Relaxed surfaces of K2MgPb (Cmcm)

Miller indices refer to the conventional cell with roughly a = 11.2 Å, b = 8.8 Å, c = 6.7 Å. A slab's termination, or an adsorbate's site, needn't be the most stable one. Unless it was free, the lattice is the bulk crystal's, which may come from another functional.

A (100) slab (12 K, 6 Mg and 6 Pb atoms), relaxed in r2SCAN:
24
Lattice="6.5388 0 0 0 8.8053 0 0 0 30.4861" pbc="T T F"
K 4.904 3.063 7.895
K 1.635 5.742 7.895
Mg 0 0 9.599
Mg 3.269 0 9.599
Pb 1.635 2.337 9.667
Pb 4.904 6.468 9.667
K 4.904 3.181 11.626
K 1.635 5.624 11.626
K 1.635 1.212 13.321
K 4.904 7.593 13.321
Pb 4.904 2.082 15.243
Mg 0 4.403 15.243
Mg 3.269 4.403 15.243
Pb 1.635 6.723 15.243
K 1.635 1.212 17.165
K 4.904 7.593 17.165
K 4.904 3.181 18.86
K 1.635 5.624 18.86
Pb 1.635 2.337 20.819
Pb 4.904 6.468 20.819
Mg 0 0 20.887
Mg 3.269 0 20.887
K 4.904 3.063 22.591
K 1.635 5.742 22.591

A (110) slab (8 K, 4 Mg and 4 Pb atoms), relaxed in r2SCAN:
16
Lattice="6.5388 0 0 0 7.0885 0 0 0 28.8962" pbc="T T F"
K 1.635 6.883 7.979
Pb 1.635 3.207 9.263
K 4.904 4.846 9.788
Mg 3.274 1.645 10.982
Mg 6.535 1.645 10.982
K 1.635 5.264 12.373
Pb 4.904 0.158 12.767
K 4.904 3.69 14.232
K 1.635 1.169 14.664
Pb 1.635 4.701 16.129
K 4.904 6.684 16.523
Mg 0.004 3.213 17.914
Mg 3.265 3.213 17.914
K 1.635 0.013 19.108
Pb 4.904 1.652 19.633
K 4.904 5.064 20.917

A (310) slab (12 K, 6 Mg and 6 Pb atoms), relaxed in r2SCAN:
24
Lattice="6.5388 0 0 0 14.3287 0 0 0 24.1822" pbc="T T F"
K 1.635 2.914 7.938
K 1.635 11.878 8.17
Pb 1.635 8.47 8.283
Mg 3.29 6.259 8.692
Mg 6.518 6.259 8.692
K 4.904 0.514 9.085
Pb 4.904 4.071 9.501
K 4.904 9.627 9.494
Pb 1.635 0.083 10.773
K 1.635 4.105 11.631
K 1.635 8.721 11.825
Mg 0 12.424 12.091
Mg 3.269 12.424 12.091
K 4.904 1.8 12.357
K 4.904 6.415 12.551
Pb 4.904 10.437 13.409
K 1.635 0.893 14.688
Pb 1.635 6.449 14.681
K 1.635 10.006 15.098
Mg 0.021 4.261 15.49
Mg 3.249 4.261 15.49
Pb 4.904 2.05 15.899
K 4.904 12.971 16.013
K 4.904 7.606 16.245

A (311) slab (32 K, 16 Mg and 16 Pb atoms), relaxed in r2SCAN:
64
Lattice="10.9676 0 0 -0.7275 19.2738 0 0 0 27.6652" pbc="T T F"
K 8.451 13.506 7.905
Mg 1.077 17.036 8.013
K 8.951 3.314 8.651
K 4.586 18.583 8.973
K 4.909 8.868 9.06
Mg 3.552 5.354 9.315
Mg 3.157 14.942 9.255
K 1.87 1.767 9.479
Pb 5.921 15.251 9.513
Pb 0.786 5.352 9.633
Pb 6.372 5.608 9.55
K 9.181 7.891 9.643
Pb 0.322 14.846 9.563
K 1.345 11.378 9.703
K 8.689 17.563 9.742
Mg 5.124 12.833 10.695
Mg 5.463 3.241 10.769
K 1.235 17.569 11.944
K 1.607 7.899 12.043
K 8.588 14.255 12.017
Mg 7.412 1.034 12.119
Pb 10.246 1.113 12.055
Mg 7.032 10.599 12.149
Pb 4.573 0.964 12.217
K 9.007 4.798 12.163
Pb 4.18 10.626 12.21
Pb 9.855 10.665 12.256
K 5.443 6.994 12.749
K 5.1 16.647 12.71
K 1.989 3.811 12.784
K 1.608 13.511 12.847
Mg 8.665 18.24 13.764
Mg 9.008 8.497 13.901
K 5.097 13.226 14.819
K 1.989 0.469 14.916
K 5.444 3.652 14.881
K 1.605 10.09 14.955
Pb 2.86 6.499 15.448
Pb 7.818 16.072 15.409
K 9.394 2.665 15.502
Mg 0.021 6.429 15.546
Mg -0.327 16.138 15.516
Pb 2.526 16.111 15.455
Pb 8.154 6.351 15.61
K 9.085 12.482 15.648
K 5.098 18.838 15.622
K 5.471 9.168 15.721
Mg 1.97 4.223 16.896
Mg 1.581 13.904 16.97
K 8.984 9.174 17.923
Pb 6.647 2.111 18.032
K 5.36 15.359 17.962
K 8.492 18.846 18.022
Pb 1.061 1.855 18.115
Pb 6.383 11.891 18.102
K 5.563 5.696 18.186
Pb 0.784 11.486 18.152
Mg 3.881 2.109 18.35
Mg 3.548 11.795 18.41
K 1.797 17.869 18.606
K 2.12 8.154 18.692
K 9.449 4.149 19.015
Mg 5.629 9.701 19.653
K 9.222 13.231 19.76
